Relaxed structures: P21/m ZrSe3(001) on F-43m AlAs(100)

3 cells of ZrSe3(001) on 4 of AlAs(100), with [100] along [001]; the film is strained by +4.6% and +0.5% in the plane and −0.6% along its normal. The learned potential PET-MAD placed the film on the substrate, for up to three pairs of terminations. DFT then relaxed up to 6 Å on each side of the interface, with the rest of the substrate held and the rest of the film rigid, and the same atoms of each slab alone.

The interface (28 Al, 28 As, 54 Se and 18 Zr atoms), relaxed in r2SCAN+rVV10:
128
Lattice="4.0073 4.0073 0 -8.0146 8.0146 0 0 0 60.48" pbc="T T F"
As -2.002 3.728 7.57
As 2.004 4.293 7.573
As -6.01 7.735 7.57
As -2.003 8.3 7.573
Al 2.007 2.007 7.749
Al -2.001 6.014 7.749
Al -4.006 4.005 9.042
Al 0 4.005 9.042
Al -8.013 8.013 9.042
Al -4.008 8.012 9.042
As 0.015 2 10.492
As -3.993 6.007 10.492
As -0.015 6.009 10.492
As -4.022 10.016 10.492
Al -2.004 2.004 11.905
Al 2.004 2.004 11.905
Al -6.011 6.011 11.905
Al -2.004 6.011 11.905
As -2.004 4.007 13.322
As 2.004 4.007 13.322
As -6.011 8.015 13.322
As -2.004 8.015 13.322
Al 0 0 14.738
Al -4.007 4.007 14.738
Al 0 4.007 14.738
Al -4.007 8.015 14.738
As 0 2.004 16.155
As -4.007 6.011 16.155
As 0 6.011 16.155
As -4.007 10.018 16.155
Al -2.004 2.004 17.572
Al 2.004 2.004 17.572
Al -6.011 6.011 17.572
Al -2.004 6.011 17.572
As -2.004 4.007 18.989
As 2.004 4.007 18.989
As -6.011 8.015 18.989
As -2.004 8.015 18.989
Al 4.007 4.006 20.369
Al 0 4.109 20.411
Al -4.008 7.909 20.411
Al 0 8.013 20.444
As -0.014 2.058 21.697
As -3.997 9.96 21.697
As -4.034 5.951 21.948
As 0.022 6.066 21.947
Al 2.002 2.001 23.052
Al -1.867 2.092 23.29
Al -2.146 9.923 23.29
Al -2.006 6.008 23.418
As 2.504 3.942 24.498
As -6.52 8.074 24.496
As -1.664 3.997 24.845
As -2.351 8.017 24.846
Al 0.503 3.712 25.939
Al -4.522 8.29 25.94
Se -0.304 2.33 27.907
Se -2.866 5.178 27.937
Se -1.165 6.805 27.934
Se -3.721 9.66 27.91
Se 1.628 4.399 28.03
Se -5.653 7.59 28.028
Zr -6.021 10.002 29.435
Zr -0.7 4.641 29.539
Zr -3.327 7.346 29.539
Se 1.316 6.678 30.469
Se -1.344 9.309 30.469
Se -4.021 12.001 30.458
Se 0.679 3.299 31.468
Se -2.014 5.993 31.515
Se -4.708 8.687 31.468
Zr 2.657 5.321 32.418
Zr -0.015 7.992 32.418
Zr -2.686 10.664 32.418
Se -1.802 3.459 34.023
Se -4.474 6.131 34.023
Se -7.145 8.802 34.023
Se 3.145 3.206 34.082
Se 0.473 5.877 34.082
Se -2.198 8.549 34.082
Se -1.137 1.607 37.33
Se 0.601 3.188 37.271
Se -3.809 4.279 37.33
Se -2.07 5.859 37.271
Se -6.48 6.95 37.33
Se -4.742 8.531 37.271
Zr 1.084 1.082 38.938
Zr -1.588 3.754 38.938
Zr -4.259 6.426 38.938
Se 0.411 5.747 39.851
Se -2.261 8.419 39.851
Se -4.932 11.091 39.851
Se -0.252 2.415 40.905
Se -2.924 5.087 40.905
Se -5.595 7.759 40.905
Zr 1.744 4.408 41.821
Zr -0.928 7.08 41.821
Zr -3.599 9.751 41.821
Se 1.293 6.554 43.427
Se -1.379 9.226 43.427
Se -4.05 11.897 43.427
Se 2.232 2.293 43.485
Se -0.439 4.965 43.485
Se -3.111 7.636 43.485
Se -0.311 2.275 46.674
Se 1.957 4.702 46.734
Se -2.983 4.947 46.674
Se -0.714 7.373 46.734
Se -5.654 7.618 46.674
Se -3.385 10.045 46.734
Zr -2.5 2.841 48.342
Zr -5.172 5.513 48.342
Zr -7.843 8.184 48.342
Se -0.5 4.838 49.264
Se -3.172 7.509 49.264
Se -5.843 10.181 49.264
Se -1.165 1.502 50.3
Se -3.836 4.174 50.3
Se -6.508 6.845 50.3
Zr 0.828 3.491 51.231
Zr -1.843 6.163 51.231
Zr -4.515 8.834 51.231
Se 0.332 5.656 52.848
Se -2.34 8.328 52.848
Se -5.011 10.999 52.848
Se 1.336 1.341 52.872
Se -1.335 4.012 52.872
Se -4.007 6.684 52.872

The strained slab of P21/m ZrSe3(001) alone (54 Se and 18 Zr atoms), relaxed in r2SCAN+rVV10:
72
Lattice="4.0073 4.0073 0 -8.0146 8.0146 0 0 0 38.4" pbc="T T F"
Se -0.18 2.477 6.738
Se 1.477 4.142 6.743
Se -2.852 5.149 6.739
Se -1.195 6.814 6.742
Se -5.524 7.82 6.739
Se -3.867 9.486 6.742
Zr -0.688 4.645 8.366
Zr -3.36 7.317 8.366
Zr -6.031 9.988 8.366
Se 1.313 6.646 9.269
Se -1.358 9.318 9.269
Se -4.03 11.989 9.269
Se 0.648 3.31 10.336
Se -2.023 5.981 10.336
Se -4.695 8.653 10.336
Zr 2.648 5.309 11.238
Zr -0.024 7.981 11.238
Zr -2.695 10.652 11.238
Se -1.811 3.448 12.843
Se -4.482 6.119 12.843
Se -7.154 8.79 12.843
Se 3.136 3.194 12.902
Se 0.465 5.866 12.902
Se -2.207 8.537 12.902
Se -1.146 1.595 16.15
Se 0.593 3.176 16.091
Se -3.817 4.267 16.15
Se -2.079 5.848 16.091
Se -6.489 6.938 16.15
Se -4.75 8.519 16.091
Zr -1.596 3.742 17.758
Zr -4.268 6.414 17.758
Zr -6.94 9.085 17.758
Se 0.402 5.736 18.671
Se -2.27 8.407 18.671
Se -4.941 11.079 18.671
Se -0.261 2.404 19.725
Se -2.932 5.075 19.725
Se -5.604 7.747 19.725
Zr 1.735 4.396 20.641
Zr -0.936 7.068 20.641
Zr -3.608 9.739 20.641
Se 1.284 6.542 22.247
Se -1.388 9.214 22.247
Se -4.059 11.885 22.247
Se 2.224 2.281 22.305
Se -0.448 4.953 22.305
Se -3.12 7.625 22.305
Se -0.32 2.263 25.494
Se -2.992 4.935 25.494
Se -5.663 7.606 25.494
Se 1.949 4.69 25.553
Se -0.723 7.361 25.553
Se -3.394 10.033 25.553
Zr -2.509 2.83 27.162
Zr -5.181 5.501 27.162
Zr -7.852 8.172 27.162
Se -0.509 4.826 28.083
Se -3.181 7.497 28.083
Se -5.852 10.169 28.083
Se -1.174 1.491 29.119
Se -3.845 4.162 29.119
Se -6.517 6.834 29.119
Zr 0.819 3.479 30.051
Zr -1.852 6.151 30.051
Zr -4.524 8.822 30.051
Se 1.328 1.329 31.692
Se -1.344 4 31.692
Se 0.323 5.644 31.668
Se -4.015 6.672 31.692
Se -2.349 8.316 31.668
Se -5.02 10.988 31.668

The interface (28 Al, 28 As, 54 Se and 18 Zr atoms), relaxed in r2SCAN+rVV10:
128
Lattice="4.0073 4.0073 0 -8.0146 8.0146 0 0 0 60.48" pbc="T T F"
As -2.001 3.984 6.743
As -6.008 7.992 6.743
Al -3.483 4.006 8.536
Al -0.526 4.009 8.54
Al -7.49 8.014 8.536
Al -4.533 8.017 8.54
As 0.004 2.005 9.852
As -4.003 6.012 9.852
As 0 6.012 9.854
As -4.007 10.019 9.854
Al 2.004 2.027 11.283
Al -2.004 6.035 11.283
Al 2.005 5.987 11.281
Al -2.003 9.994 11.281
As -2.004 4.007 12.692
As 2.004 4.007 12.692
As -6.011 8.015 12.692
As -2.004 8.015 12.692
Al 0 0 14.109
Al -4.007 4.007 14.109
Al 0 4.007 14.109
Al -4.007 8.015 14.109
As 0 2.004 15.526
As -4.007 6.011 15.526
As 0 6.011 15.526
As -4.007 10.018 15.526
Al -2.004 2.004 16.943
Al 2.004 2.004 16.943
Al -6.011 6.011 16.943
Al -2.004 6.011 16.943
As -2.004 4.007 18.36
As 2.004 4.007 18.36
As -6.011 8.015 18.36
As -2.004 8.015 18.36
Al 0 0 19.776
Al -4.007 4.007 19.776
Al 0 4.007 19.776
Al -4.007 8.015 19.776
As -0.084 2.018 21.211
As -3.92 5.997 21.18
As 0.031 6.018 21.217
As -4.018 10.021 21.176
Al -5.96 6.007 22.508
Al 1.949 2.046 22.556
Al -1.932 5.994 22.661
Al 1.958 6.042 22.745
As -5.972 8.01 23.859
As -1.996 8.043 24.012
As 1.991 3.975 24.075
As -1.941 4.062 24.269
Al -4.077 4.843 25.192
Al -3.991 8.758 25.331
Al -3.86 11.388 25.319
Al 0.15 3.628 25.666
As -5 6.798 26.416
As -0.465 1.383 26.594
Se 0.403 5.139 27.624
Se 2.857 2.889 28.611
Se -1.615 4.163 28.618
Se -2.502 8.338 28.625
Se 0.746 1.013 28.697
Se -4.506 6.339 28.791
Zr 0.616 3.423 30.06
Zr -4.813 8.754 30.081
Zr -2.161 6.288 30.268
Se 2.461 5.42 31.052
Se -0.125 8.042 31.064
Se -2.857 10.726 31.127
Se 1.804 2.025 32.082
Se -0.767 4.756 32.075
Se -3.565 7.41 32.174
Zr 3.816 4.038 33.039
Zr 1.144 6.709 33.039
Zr -1.527 9.381 33.039
Se -0.643 2.176 34.645
Se -3.314 4.848 34.645
Se -5.986 7.519 34.645
Se 1.633 4.594 34.703
Se -1.039 7.266 34.703
Se -3.71 9.938 34.703
Se 1.761 1.905 37.892
Se -0.911 4.576 37.892
Se -3.583 7.248 37.892
Se 0.022 0.324 37.951
Se -2.65 2.996 37.951
Se -5.321 5.667 37.951
Zr -0.429 2.471 39.56
Zr -3.1 5.143 39.56
Zr -5.771 7.814 39.56
Se 1.57 4.464 40.472
Se -1.102 7.136 40.472
Se -3.773 9.807 40.472
Se 0.907 1.132 41.526
Se -1.764 3.804 41.526
Se -4.436 6.476 41.526
Zr 2.903 3.125 42.443
Zr 0.232 5.797 42.443
Zr -2.44 8.468 42.443
Se 2.452 5.271 44.048
Se -0.22 7.942 44.048
Se -2.891 10.614 44.048
Se 0.72 3.682 44.107
Se -1.952 6.353 44.107
Se -4.623 9.025 44.107
Se 0.848 0.992 47.296
Se -1.824 3.664 47.296
Se -4.495 6.335 47.296
Se 3.117 3.419 47.355
Se 0.445 6.09 47.355
Se -2.226 8.762 47.355
Zr -1.341 1.558 48.963
Zr -4.013 4.23 48.963
Zr -6.684 6.901 48.963
Se 0.659 3.555 49.885
Se -2.013 6.226 49.885
Se -4.684 8.898 49.885
Se -0.006 0.219 50.921
Se -2.677 2.891 50.921
Se -5.349 5.562 50.921
Zr 1.987 2.208 51.852
Zr -0.684 4.88 51.852
Zr -3.356 7.551 51.852
Se -0.176 2.729 53.493
Se 1.491 4.373 53.469
Se -2.848 5.401 53.493
Se -1.181 7.045 53.469
Se -5.519 8.072 53.493
Se -3.852 9.716 53.469
